Relaxed surfaces of LaZr2Pt (P42/n)

Miller indices refer to the conventional cell with roughly a = 11.8 Å, c = 5.7 Å. A slab's termination, or an adsorbate's site, needn't be the most stable one. Unless it was free, the lattice is the bulk crystal's, which may come from another functional.

A (120) slab (16 La, 16 Pt and 32 Zr atoms), relaxed in r2SCAN with the first 28 atoms held:
64
Lattice="5.7433 0 0 0 26.3754 0 0 0 28.4738" pbc="T T F"
La 5.434 0.363 11.936
La 2.562 7.576 11.962
Pt 3.301 4.648 12.179
Pt 5.314 8.492 12.227
Zr 3.698 13.123 12.177
Zr 2.092 21.237 12.741
Zr 2.092 2.5 13.095
Pt 5.314 15.246 13.61
Zr 3.698 10.615 13.659
Pt 3.301 19.09 13.658
La 2.562 16.162 13.874
La 5.434 23.375 13.9
Zr 4.964 6.417 14.1
Zr 0.826 12.61 14.172
Zr 4.917 3.216 14.302
Zr 0.78 9.408 14.374
La 0.31 18.826 14.574
La 3.181 26.038 14.6
Zr 2.046 5.21 14.815
Pt 2.442 23.111 14.816
Pt 0.43 0.579 14.864
Zr 3.651 13.325 15.379
Zr 3.651 20.963 15.733
Pt 0.43 7.333 16.247
Zr 2.046 2.702 16.296
Pt 2.442 11.177 16.295
La 3.181 8.25 16.512
La 0.31 15.463 16.537
Zr 1.32 18.761 8.108
La 0.113 12.787 8.643
Zr 5.398 21.179 8.597
Zr 4.215 18.507 9.044
La 3.169 15.345 9.187
Pt 0.41 16.423 9.494
Pt 2.744 12.49 9.623
Zr 2.543 20.989 9.71
Zr 4.21 10.491 10.632
Pt 0.339 22.509 10.861
La 2.977 23.991 10.929
Zr 1.928 18.353 11.076
La 0.198 4.8 11.272
Zr 0.802 14.345 11.458
Zr 4.911 20.181 11.517
Pt 2.609 0.308 11.675
Zr 1.267 11.124 11.67
Zr 4.834 17.094 11.691
Zr 4.476 4.701 16.804
Pt 3.134 15.517 16.799
Zr 0.91 25.107 16.782
Zr 4.941 1.48 17.016
Zr 0.832 22.02 16.957
La 5.545 11.025 17.202
Zr 3.815 23.847 17.398
La 2.766 18.209 17.545
Pt 5.405 19.691 17.613
Zr 1.533 5.334 17.842
Zr 3.2 21.212 18.764
Pt 2.999 3.335 18.851
Pt 5.333 25.778 18.979
La 2.574 0.48 19.287
Zr 1.529 23.694 19.429
La 5.631 3.038 19.831
Zr 0.345 21.022 19.877
Zr 4.423 23.439 20.366

A (210) slab (16 La, 16 Pt and 32 Zr atoms), relaxed in r2SCAN with the first 20 atoms held:
64
Lattice="5.7433 0 0 0 26.3754 0 0 0 27.5968" pbc="T T F"
La 0.31 20.005 11.864
Zr 2.046 6.754 12.351
Zr 3.698 24.897 12.608
La 5.434 11.645 13.095
Pt 5.314 22.477 13.448
Zr 2.092 3.752 13.487
Zr 4.917 5.146 13.639
Zr 0.78 14.818 13.594
La 2.562 17.847 13.575
Pt 2.442 0.968 13.74
Pt 2.442 12.22 13.856
Zr 4.917 8.041 13.958
La 2.562 21.716 14.022
Zr 0.78 24.745 14.003
Zr 2.092 9.436 14.11
Pt 5.314 17.086 14.149
La 5.434 1.542 14.502
Zr 3.698 14.666 14.988
Zr 2.046 6.434 15.246
La 0.31 19.558 15.733
La 4.91 21.918 8.075
La 2.937 1.965 8.394
Zr 0.956 25.36 8.364
Zr 1.968 20.049 8.714
Pt 1.959 22.823 8.759
Zr 5.153 18.562 8.904
Pt 5.58 1.259 9.153
Zr 3.748 25.246 9.647
Zr 1.854 17.258 10.166
La 0.617 3.927 10.307
Pt 3.393 19.436 10.832
La 2.984 9.755 10.892
Zr 3.294 22.242 10.94
Zr 0.417 23.662 10.911
Pt 0.48 14.692 10.977
Zr 4.778 6.784 11.074
Zr 1.21 0.171 11.24
Pt 3.479 4.247 11.205
La 3.203 13.966 11.333
Zr 3.991 1.512 11.55
Zr 4.952 16.904 11.461
Pt 0.313 9.05 11.701
Pt 0.313 4.137 15.896
Zr 3.991 11.676 16.047
Zr 4.952 22.66 16.136
La 3.203 25.598 16.264
Pt 3.479 8.941 16.392
Zr 1.21 13.017 16.357
Zr 4.778 6.404 16.523
Pt 0.48 24.872 16.62
La 2.984 3.433 16.705
Zr 0.417 15.902 16.686
Zr 3.294 17.321 16.657
Pt 3.393 20.127 16.765
La 0.617 9.261 17.29
Zr 1.854 22.306 17.431
Zr 3.748 14.317 17.95
Pt 5.58 11.929 18.444
Zr 5.153 21.001 18.693
Pt 1.959 16.741 18.838
Zr 1.968 19.514 18.883
La 2.937 11.223 19.203
Zr 0.956 14.203 19.233
La 4.91 17.645 19.522
